Relaxed structures from a DFT study of interstitial Cu at the As core of the 30° Shockley partial in GaAs (F-43m)

They can include metastable forms and reference structures, such as a clean host or a free molecule. Learned potentials proposed many of the starting structures, and made any amorphous part.

The defect in the dipole's cell (As288CuGa288), relaxed in r2SCAN:
577
Lattice="21.4436 -19.6645 0.9696 20.3312 19.6645 -0.8532 0 0 16.0337" pbc="T T T"
As 12.495 9.405 -0.364
Ga 28.728 10.248 -0.281
As 17.194 6.131 -0.188
As 24.155 6.128 -0.154
Ga 19.514 6.942 -0.154
Ga 26.461 6.947 -0.204
As 19.491 9.397 -0.167
As 26.432 9.4 -0.208
Ga 14.828 10.213 -0.237
Ga 21.808 10.213 -0.159
As 14.855 12.675 -0.208
Ga 17.252 3.676 -0.121
Ga 24.22 3.674 -0.1
As 21.816 12.67 -0.123
Ga 17.186 13.486 -0.135
Ga 24.129 13.492 -0.148
As 24.167 15.949 -0.072
As 17.251 15.942 -0.047
Ga 19.582 16.776 -0.022
As 12.861 -0.418 0.125
Ga 15.141 0.399 0.066
Ga 26.863 -2.858 0.235
Ga 12.938 -2.874 0.284
As 31.643 -3.587 0.393
Ga 10.709 -6.189 0.505
Ga 31.624 -6.07 0.492
As 10.671 -3.755 0.511
As 8.393 -6.981 0.604
Ga 6.146 -2.88 0.725
Ga 33.998 -2.811 0.86
As 6.281 -0.412 0.863
Cu 9.65 -0.653 1.038
Ga 4.002 0.423 0.969
As 41.213 -0.425 1.099
Ga 38.928 0.412 1.163
As 4.229 2.88 1.204
As 34.161 -0.369 1.285
Ga 6.581 3.693 1.262
As 6.639 6.151 1.362
Ga 34.49 3.747 1.507
As 34.529 6.187 1.538
Ga 8.986 6.929 1.547
Ga 11.329 10.252 1.613
As 11.403 2.804 1.679
As 32.191 2.994 1.677
As 13.684 6.12 1.718
Ga 29.91 7.002 1.673
As 29.893 9.441 1.695
Ga 13.728 3.657 1.793
As 27.624 6.138 1.79
Ga 16.011 6.939 1.801
As 15.999 9.399 1.781
As 22.963 9.393 1.841
Ga 18.324 10.211 1.834
Ga 25.273 10.209 1.806
As 25.267 12.66 1.842
As 18.435 2.856 1.904
As 25.384 2.857 1.909
Ga 20.745 3.671 1.916
Ga 27.681 3.681 1.85
As 20.681 6.125 1.858
Ga 22.993 6.939 1.851
As 18.34 12.67 1.872
Ga 20.661 13.489 1.89
As 23.224 -0.419 2.043
As 30.044 -0.41 1.953
Ga 25.523 0.404 2.007
As 20.713 15.946 1.975
Ga 23.032 16.782 1.956
As 16.295 -0.418 2.088
Ga 11.644 0.385 2.132
Ga 18.584 0.406 2.051
As 18.729 -16.789 2.21
Ga 21.042 -15.958 2.175
As 21.046 -3.685 2.185
Ga 16.401 -2.871 2.207
Ga 23.358 -2.871 2.188
As 21.109 -13.503 2.253
Ga 16.5 -12.668 2.313
Ga 23.43 -12.683 2.26
As 16.506 -10.219 2.335
As 23.453 -10.226 2.288
Ga 18.814 -9.405 2.291
Ga 25.778 -9.414 2.33
As 18.793 -6.952 2.271
As 25.77 -6.956 2.304
Ga 14.157 -6.148 2.345
Ga 21.104 -6.138 2.255
As 14.104 -3.697 2.285
As 28.054 -3.68 2.282
Ga 30.374 -2.823 2.319
Ga 28.096 -6.136 2.375
Ga 32.168 0.654 2.38
As 30.451 -10.258 2.478
Ga 11.879 -9.434 2.457
As 11.865 -6.996 2.484
As 32.793 -6.935 2.533
Ga 7.24 -6.187 2.631
Ga 9.529 -2.92 2.575
As 7.243 -3.747 2.702
Ga 35.134 -6.152 2.754
As 35.189 -3.693 2.843
Ga 37.544 -2.893 2.934
Ga 7.447 0.417 2.906
As 2.842 -0.417 2.96
Ga 0.555 0.419 3.021
As 37.785 -0.438 3.149
As 9.614 -0.56 3.341
Ga 35.503 0.364 3.251
As 7.75 2.854 3.274
As 35.616 2.852 3.462
Ga 10.137 3.583 3.599
As 10.155 6.072 3.588
Ga 33.382 6.991 3.56
As 12.492 9.402 3.645
Ga 31.085 3.849 3.691
As 31.052 6.262 3.681
Ga 12.486 6.925 3.694
Ga 28.737 10.222 3.724
As 14.935 2.84 3.836
As 28.843 2.861 3.842
As 17.19 6.125 3.82
Ga 26.465 6.948 3.801
As 19.488 9.394 3.841
As 26.432 9.397 3.799
Ga 14.823 10.216 3.772
Ga 21.805 10.21 3.849
As 14.845 12.681 3.803
As 21.919 2.853 3.93
Ga 17.251 3.67 3.887
Ga 24.221 3.671 3.907
As 24.159 6.125 3.852
Ga 19.51 6.938 3.854
As 21.812 12.666 3.885
Ga 17.177 13.486 3.878
Ga 24.125 13.487 3.861
As 24.161 15.944 3.939
Ga 22.064 0.401 4.037
Ga 28.916 0.38 3.978
As 17.232 15.944 3.973
Ga 19.56 16.776 3.991
As 19.772 -0.417 4.054
As 26.631 -0.422 4.054
Ga 15.134 0.392 4.088
As 22.183 -16.783 4.173
Ga 17.577 -15.964 4.23
Ga 24.514 -15.953 4.182
As 17.579 -3.691 4.208
As 24.534 -3.691 4.216
Ga 19.88 -2.869 4.179
As 12.847 -0.439 4.168
As 17.642 -13.506 4.301
As 24.586 -13.497 4.267
Ga 19.952 -12.684 4.264
Ga 26.92 -12.685 4.329
As 19.969 -10.227 4.292
As 26.951 -10.222 4.349
Ga 15.351 -9.411 4.35
Ga 22.286 -9.411 4.289
As 15.331 -6.963 4.334
As 22.27 -6.956 4.268
Ga 17.634 -6.142 4.277
Ga 24.59 -6.145 4.293
Ga 12.954 -2.894 4.302
Ga 26.852 -2.867 4.251
As 13.051 -10.24 4.434
As 29.299 -6.934 4.406
As 31.658 -3.585 4.398
Ga 29.287 -9.409 4.456
Ga 10.713 -6.214 4.518
Ga 31.629 -6.069 4.498
As 10.688 -3.781 4.535
As 8.397 -7.001 4.611
Ga 6.139 -2.884 4.737
Ga 34.037 -2.848 4.853
As 6.25 -0.416 4.885
Ga 32.252 0.649 4.863
Ga 3.982 0.429 4.99
As 41.155 -0.422 5.123
Ga 38.865 0.414 5.202
As 4.223 2.883 5.214
As 34.374 -0.434 5.279
Ga 6.579 3.692 5.27
As 6.636 6.15 5.374
Ga 34.51 3.75 5.484
As 34.538 6.188 5.544
As 32.227 2.973 5.641
Ga 8.983 6.929 5.553
Ga 11.326 10.252 5.621
As 11.378 2.77 5.687
As 13.674 6.103 5.725
Ga 29.905 7.003 5.714
As 29.894 9.436 5.718
Ga 13.716 3.634 5.799
Ga 27.673 3.683 5.829
As 27.618 6.137 5.799
Ga 16.004 6.929 5.807
As 15.994 9.39 5.786
As 22.961 9.389 5.848
Ga 18.32 10.203 5.841
Ga 25.271 10.2 5.814
As 25.26 12.649 5.85
As 30.242 -0.353 5.949
As 18.444 2.856 5.909
As 25.377 2.855 5.918
Ga 20.751 3.671 5.923
As 20.683 6.124 5.864
Ga 22.994 6.936 5.856
As 18.337 12.661 5.877
Ga 20.656 13.483 5.896
Ga 18.623 0.407 6.047
Ga 25.488 0.401 6.044
As 20.703 15.94 5.978
Ga 23.015 16.778 5.958
As 16.346 -0.427 6.072
As 23.2 -0.423 6.069
As 18.713 -16.787 6.224
Ga 21.029 -15.955 6.187
As 21.045 -3.687 6.199
Ga 16.426 -2.88 6.21
Ga 23.355 -2.873 6.201
Ga 11.64 0.353 6.192
As 21.102 -13.499 6.263
Ga 16.506 -12.667 6.319
Ga 23.424 -12.677 6.271
As 16.508 -10.219 6.346
As 23.452 -10.22 6.298
Ga 18.816 -9.406 6.301
Ga 25.779 -9.406 6.342
As 18.794 -6.954 6.284
As 25.777 -6.947 6.313
Ga 14.175 -6.171 6.349
Ga 21.104 -6.14 6.267
As 14.138 -3.721 6.283
As 28.076 -3.659 6.287
Ga 30.402 -2.786 6.318
Ga 28.106 -6.122 6.382
As 30.449 -10.259 6.487
Ga 11.892 -9.475 6.458
As 11.893 -7.049 6.468
As 32.788 -6.935 6.543
Ga 7.234 -6.207 6.632
Ga 9.544 -3.03 6.598
As 7.231 -3.768 6.709
Ga 35.127 -6.151 6.774
As 35.172 -3.691 6.878
Ga 7.333 0.421 6.939
Ga 37.52 -2.88 6.955
As 2.805 -0.419 6.955
Ga 0.536 0.425 7.016
As 9.518 -0.627 7.205
As 37.698 -0.419 7.201
Ga 35.404 0.443 7.338
As 7.752 2.844 7.284
As 35.596 2.901 7.485
Ga 10.149 3.587 7.611
As 10.153 6.073 7.594
Ga 33.381 6.974 7.575
Ga 31.086 3.726 7.679
As 31.072 6.176 7.682
Ga 12.486 6.925 7.699
As 12.492 9.401 7.651
Ga 28.728 10.226 7.732
As 14.948 2.846 7.839
As 28.814 2.883 7.841
As 17.194 6.129 7.827
Ga 26.46 6.939 7.812
As 19.488 9.394 7.849
As 26.429 9.389 7.808
Ga 14.825 10.209 7.779
As 14.851 12.672 7.809
Ga 29 0.439 7.914
As 21.919 2.852 7.941
Ga 17.26 3.676 7.89
Ga 24.222 3.672 7.917
As 24.154 6.124 7.863
Ga 19.514 6.939 7.861
Ga 21.804 10.207 7.857
As 21.806 12.663 7.893
Ga 17.181 13.483 7.882
Ga 24.117 13.48 7.866
As 24.139 15.934 7.941
As 26.701 -0.41 8.033
As 17.24 15.94 7.971
Ga 19.567 16.774 7.998
As 12.968 -0.465 8.113
As 19.754 -0.418 8.08
Ga 15.215 0.405 8.058
Ga 22.046 0.4 8.061
As 22.178 -16.78 8.18
Ga 17.574 -15.957 8.247
Ga 24.509 -15.947 8.189
As 17.578 -3.693 8.226
As 24.542 -3.683 8.224
Ga 19.879 -2.87 8.193
As 17.638 -13.5 8.314
As 24.582 -13.493 8.275
Ga 19.95 -12.681 8.276
Ga 26.918 -12.688 8.34
As 19.97 -10.225 8.303
Ga 22.287 -9.408 8.3
As 22.274 -6.952 8.279
Ga 17.632 -6.145 8.291
Ga 24.594 -6.139 8.301
Ga 12.993 -2.923 8.293
Ga 26.862 -2.859 8.253
As 26.95 -10.225 8.359
Ga 15.347 -9.42 8.363
As 15.329 -6.97 8.352
As 29.295 -6.935 8.416
As 31.642 -3.587 8.41
As 13.045 -10.25 8.457
Ga 29.284 -9.409 8.464
Ga 10.738 -6.312 8.491
Ga 31.623 -6.069 8.509
As 10.762 -3.904 8.484
As 8.396 -7.006 8.613
Ga 6.107 -2.9 8.733
Ga 33.997 -2.81 8.877
As 6.135 -0.427 8.88
Ga 3.896 0.443 8.991
As 41.181 -0.425 9.128
Ga 38.904 0.414 9.187
As 4.216 2.886 9.222
As 34.163 -0.368 9.303
Ga 6.586 3.678 9.284
As 6.636 6.14 9.384
Ga 34.49 3.746 9.531
As 34.529 6.186 9.568
Ga 8.983 6.926 9.563
Ga 11.328 10.25 9.629
As 11.428 2.804 9.68
As 32.19 2.993 9.697
As 13.689 6.126 9.729
Ga 29.91 6.997 9.691
As 29.895 9.434 9.713
As 9.577 -0.63 9.757
Ga 13.745 3.667 9.802
As 27.623 6.135 9.808
Ga 16.015 6.942 9.816
As 15.999 9.4 9.797
Ga 25.273 10.205 9.82
As 18.438 2.857 9.919
As 25.384 2.856 9.927
Ga 20.748 3.672 9.932
Ga 27.681 3.68 9.868
As 20.682 6.125 9.874
Ga 22.993 6.938 9.867
As 22.963 9.391 9.857
Ga 18.324 10.211 9.851
As 18.338 12.668 9.888
As 25.267 12.656 9.851
Ga 20.657 13.486 9.907
As 30.044 -0.409 9.971
Ga 11.769 0.385 10.043
Ga 25.524 0.403 10.028
As 20.703 15.942 9.991
Ga 23.019 16.775 9.97
As 16.307 -0.42 10.105
As 23.225 -0.419 10.069
Ga 18.594 0.407 10.073
As 18.72 -16.788 10.23
Ga 21.031 -15.953 10.196
As 21.048 -3.685 10.21
Ga 16.42 -2.874 10.225
Ga 23.36 -2.871 10.209
As 21.103 -13.499 10.272
Ga 16.5 -12.669 10.335
Ga 23.424 -12.679 10.282
As 23.45 -10.223 10.308
Ga 18.815 -9.406 10.312
As 18.794 -6.954 10.296
As 25.769 -6.954 10.323
Ga 21.106 -6.139 10.276
As 14.131 -3.714 10.308
As 28.053 -3.679 10.3
Ga 30.373 -2.822 10.337
As 16.506 -10.22 10.36
Ga 25.775 -9.41 10.351
Ga 14.167 -6.165 10.363
Ga 28.095 -6.135 10.393
Ga 9.565 -3.016 10.411
Ga 32.17 0.654 10.4
As 30.449 -10.26 10.494
Ga 11.887 -9.458 10.482
As 11.88 -7.024 10.503
As 32.792 -6.937 10.549
Ga 7.24 -6.196 10.634
As 7.253 -3.753 10.687
Ga 35.133 -6.153 10.772
Ga 7.489 0.401 10.769
As 35.187 -3.694 10.861
Ga 37.541 -2.893 10.955
As 2.796 -0.424 10.983
Ga 0.523 0.423 11.049
As 37.781 -0.44 11.178
Ga 35.5 0.362 11.276
As 7.802 2.82 11.276
As 35.615 2.85 11.485
Ga 10.18 3.59 11.611
As 10.164 6.075 11.598
Ga 33.379 7 11.59
Ga 31.086 3.851 11.71
As 31.051 6.266 11.702
Ga 12.494 6.93 11.708
As 12.495 9.406 11.66
Ga 28.738 10.229 11.737
As 17.193 6.128 11.837
Ga 26.465 6.951 11.818
As 26.433 9.402 11.815
Ga 14.827 10.219 11.789
As 14.847 12.683 11.82
As 14.937 2.855 11.85
As 21.917 2.855 11.948
As 28.843 2.863 11.861
Ga 17.256 3.673 11.903
Ga 24.22 3.672 11.925
As 24.16 6.127 11.87
Ga 19.513 6.94 11.871
As 19.491 9.395 11.857
Ga 21.808 10.211 11.865
As 21.817 12.668 11.899
Ga 17.179 13.487 11.896
Ga 24.131 13.489 11.872
As 24.175 15.946 11.941
Ga 28.917 0.381 11.996
As 17.236 15.944 11.992
Ga 19.566 16.775 12.013
As 12.805 -0.44 12.125
As 19.761 -0.415 12.084
As 26.633 -0.421 12.074
Ga 15.1 0.407 12.07
Ga 22.057 0.403 12.061
As 22.178 -16.781 12.19
Ga 24.511 -15.951 12.201
As 17.574 -3.687 12.237
As 24.535 -3.69 12.236
Ga 19.877 -2.868 12.202
Ga 17.574 -15.964 12.252
As 17.641 -13.506 12.322
As 24.583 -13.495 12.285
Ga 19.951 -12.683 12.286
Ga 26.919 -12.687 12.347
As 19.969 -10.227 12.313
Ga 22.285 -9.41 12.309
As 22.271 -6.955 12.289
Ga 17.63 -6.139 12.3
Ga 24.59 -6.143 12.312
Ga 12.95 -2.893 12.294
Ga 26.853 -2.866 12.27
As 26.952 -10.224 12.366
Ga 15.348 -9.406 12.374
As 15.326 -6.958 12.365
As 29.299 -6.935 12.423
As 31.658 -3.586 12.416
As 13.046 -10.227 12.473
Ga 29.287 -9.41 12.473
Ga 10.694 -6.171 12.487
Ga 31.629 -6.07 12.515
As 10.665 -3.719 12.468
As 8.392 -6.991 12.621
Ga 6.158 -2.89 12.732
As 6.336 -0.425 12.808
Ga 34.036 -2.849 12.872
Ga 4.043 0.42 12.938
Ga 32.251 0.65 12.883
As 41.158 -0.424 13.159
Ga 38.868 0.413 13.231
As 4.243 2.874 13.217
As 34.371 -0.436 13.302
Ga 6.603 3.671 13.277
As 6.647 6.136 13.379
Ga 34.509 3.752 13.504
As 34.538 6.191 13.566
Ga 8.99 6.925 13.569
Ga 11.328 10.252 13.638
As 11.41 2.817 13.7
As 32.227 2.974 13.659
As 13.686 6.126 13.743
Ga 29.906 7.016 13.732
As 29.89 9.453 13.737
Ga 13.736 3.665 13.82
Ga 27.673 3.688 13.846
As 27.62 6.145 13.817
Ga 16.014 6.942 13.825
As 16.001 9.4 13.803
Ga 25.272 10.205 13.831
As 18.436 2.858 13.929
As 25.378 2.858 13.935
Ga 20.747 3.671 13.941
As 20.682 6.125 13.882
Ga 22.994 6.938 13.873
As 22.963 9.391 13.866
Ga 18.327 10.211 13.859
As 18.347 12.668 13.894
As 25.264 12.655 13.865
Ga 20.668 13.489 13.913
As 30.242 -0.353 13.967
As 20.726 15.946 13.993
Ga 23.046 16.783 13.971
As 16.28 -0.414 14.089
As 23.199 -0.421 14.088
Ga 11.664 0.402 14.12
Ga 18.577 0.407 14.062
Ga 25.487 0.404 14.062
As 18.716 -16.788 14.242
Ga 21.032 -15.957 14.207
As 21.043 -3.686 14.219
Ga 16.396 -2.866 14.227
Ga 23.353 -2.872 14.219
As 21.105 -13.501 14.282
Ga 16.506 -12.664 14.339
Ga 23.426 -12.679 14.291
As 23.454 -10.222 14.316
Ga 18.815 -9.403 14.321
As 18.791 -6.952 14.305
As 25.779 -6.947 14.33
Ga 21.102 -6.138 14.286
As 14.1 -3.691 14.309
As 28.077 -3.66 14.304
Ga 30.402 -2.786 14.336
As 16.507 -10.216 14.367
Ga 25.78 -9.406 14.358
Ga 14.152 -6.143 14.367
Ga 28.107 -6.123 14.399
As 30.452 -10.262 14.502
Ga 11.872 -9.409 14.479
As 11.849 -6.962 14.49
Ga 9.53 -2.977 14.532
As 32.79 -6.935 14.56
Ga 7.235 -6.194 14.649
As 7.236 -3.758 14.716
Ga 35.129 -6.151 14.791
As 9.568 -0.586 14.775
As 35.174 -3.691 14.896
Ga 7.41 0.437 14.876
Ga 37.524 -2.881 14.973
As 2.891 -0.416 14.951
Ga 0.598 0.418 15.026
As 37.7 -0.421 15.224
As 7.766 2.853 15.301
Ga 35.406 0.442 15.358
As 35.599 2.899 15.501
Ga 10.156 3.589 15.632
As 10.158 6.076 15.612
Ga 33.374 6.994 15.586
Ga 31.086 3.732 15.695
As 31.071 6.183 15.698
Ga 12.489 6.929 15.719
Ga 29.001 0.441 15.93
As 14.94 2.849 15.863
As 28.815 2.886 15.858
As 26.702 -0.409 16.048
As 21.916 2.854 15.958
As 19.736 -0.416 16.088
Ga 22.033 0.401 16.073
As 22.195 -16.784 16.192
Ga 24.526 -15.959 16.201
As 17.561 -3.685 16.238
As 24.544 -3.684 16.24
Ga 19.865 -2.868 16.207
Ga 17.577 -15.959 16.264
As 17.641 -13.502 16.33
As 24.591 -13.502 16.288
Ga 19.952 -12.682 16.294
Ga 26.926 -12.692 16.347
As 19.973 -10.226 16.319
Ga 22.289 -9.408 16.316
As 22.275 -6.953 16.294
Ga 17.62 -6.138 16.304
Ga 24.596 -6.139 16.317
As 26.953 -10.228 16.371
Ga 15.34 -9.407 16.378
As 15.314 -6.956 16.365
As 29.296 -6.937 16.432
As 13.034 -10.223 16.464
Ga 29.287 -9.412 16.479
